Relaxed crystal structures

LiBaTeF (P4/nmm), relaxed in r2SCAN+rVV10:
{"group": "P4/nmm", "origin": 2, "cell": {"a": 4.504, "c": 9.593}, "sites": [["F", "2a", 0.75, 0.25, 0], ["Li", "2b", 0.75, 0.25, 0.5], ["Ba", "2c", 0.25, 0.25, 0.1463], ["Te", "2c", 0.25, 0.25, 0.6716]]}

KBaTeF (P4/nmm), relaxed in r2SCAN+rVV10:
{"group": "P4/nmm", "origin": 2, "cell": {"a": 4.793, "c": 10.567}, "sites": [["F", "2a", 0.75, 0.25, 0], ["K", "2b", 0.75, 0.25, 0.5], ["Ba", "2c", 0.25, 0.25, 0.1135], ["Te", "2c", 0.25, 0.25, 0.7262]]}

LiLaOTe (P4/nmm), relaxed in r2SCAN+rVV10:
{"group": "P4/nmm", "origin": 2, "cell": {"a": 4.216, "c": 9.616}, "sites": [["O", "2a", 0.75, 0.25, 0], ["Li", "2b", 0.75, 0.25, 0.5], ["La", "2c", 0.25, 0.25, 0.1199], ["Te", "2c", 0.25, 0.25, 0.6816]]}

NaLaOTe (P4/nmm), relaxed in r2SCAN+rVV10:
{"group": "P4/nmm", "origin": 2, "cell": {"a": 4.303, "c": 10.219}, "sites": [["O", "2a", 0.75, 0.25, 0], ["Na", "2b", 0.75, 0.25, 0.5], ["La", "2c", 0.25, 0.25, 0.1086], ["Te", "2c", 0.25, 0.25, 0.7067]]}

NaAcOTe (P4/nmm), relaxed in r2SCAN+rVV10:
{"group": "P4/nmm", "origin": 2, "cell": {"a": 4.417, "c": 10.364}, "sites": [["O", "2a", 0.75, 0.25, 0], ["Na", "2b", 0.75, 0.25, 0.5], ["Ac", "2c", 0.25, 0.25, 0.114], ["Te", "2c", 0.25, 0.25, 0.7003]]}

NaSrTeF (P4/nmm), relaxed in r2SCAN:
{"group": "P4/nmm", "origin": 2, "cell": {"a": 4.459, "c": 9.972}, "sites": [["F", "2a", 0.75, 0.25, 0], ["Na", "2b", 0.75, 0.25, 0.5], ["Sr", "2c", 0.25, 0.25, 0.1216], ["Te", "2c", 0.25, 0.25, 0.7086]]}

NaSrTeF (P4/nmm), relaxed in r2SCAN+rVV10:
{"group": "P4/nmm", "origin": 2, "cell": {"a": 4.44, "c": 9.887}, "sites": [["F", "2a", 0.75, 0.25, 0], ["Na", "2b", 0.75, 0.25, 0.5], ["Sr", "2c", 0.25, 0.25, 0.1216], ["Te", "2c", 0.25, 0.25, 0.7095]]}

NaLiAc2O2Te2 (P4/nmm), relaxed in r2SCAN+rVV10:
{"group": "P4/nmm", "origin": 2, "cell": {"a": 4.373, "c": 20.135}, "sites": [["Li", "2a", 0.75, 0.25, 0], ["Na", "2b", 0.75, 0.25, 0.5], ["O", "4f", 0.75, 0.25, 0.2402], ["Ac", "2c", 0.25, 0.25, 0.8195], ["Ac", "2c", 0.25, 0.25, 0.3], ["Te", "2c", 0.25, 0.25, 0.0842], ["Te", "2c", 0.25, 0.25, 0.6038]]}

NaLiAc2O2Te2 (Pccm), relaxed in r2SCAN+rVV10:
{"group": "Pccm", "cell": {"a": 6.201, "b": 10.09, "c": 6.184}, "sites": [["O", "2e", 0, 0, 0.25], ["O", "2f", 0.5, 0, 0.25], ["Li", "2g", 0, 0.5, 0.25], ["Na", "2h", 0.5, 0.5, 0.25], ["Ac", "4q", 0.2497, 0.119, 0], ["Te", "4q", 0.231, 0.6881, 0]]}

NaLiAc2O2Te2 (P4/nmm), relaxed in r2SCAN+rVV10:
{"group": "P4/nmm", "origin": 2, "cell": {"a": 4.33, "c": 41.125}, "sites": [["Na", "2a", 0.75, 0.25, 0], ["Na", "2c", 0.25, 0.25, 0.4729], ["Li", "4f", 0.75, 0.25, 0.4089], ["O", "4f", 0.75, 0.25, 0.1283], ["O", "4f", 0.75, 0.25, 0.2901], ["Ac", "2c", 0.25, 0.25, 0.9014], ["Ac", "2c", 0.25, 0.25, 0.158], ["Ac", "2c", 0.25, 0.25, 0.2605], ["Ac", "2c", 0.25, 0.25, 0.6801], ["Te", "2c", 0.25, 0.25, 0.0511], ["Te", "2c", 0.25, 0.25, 0.7908], ["Te", "2c", 0.25, 0.25, 0.3674], ["Te", "2c", 0.25, 0.25, 0.5493]]}
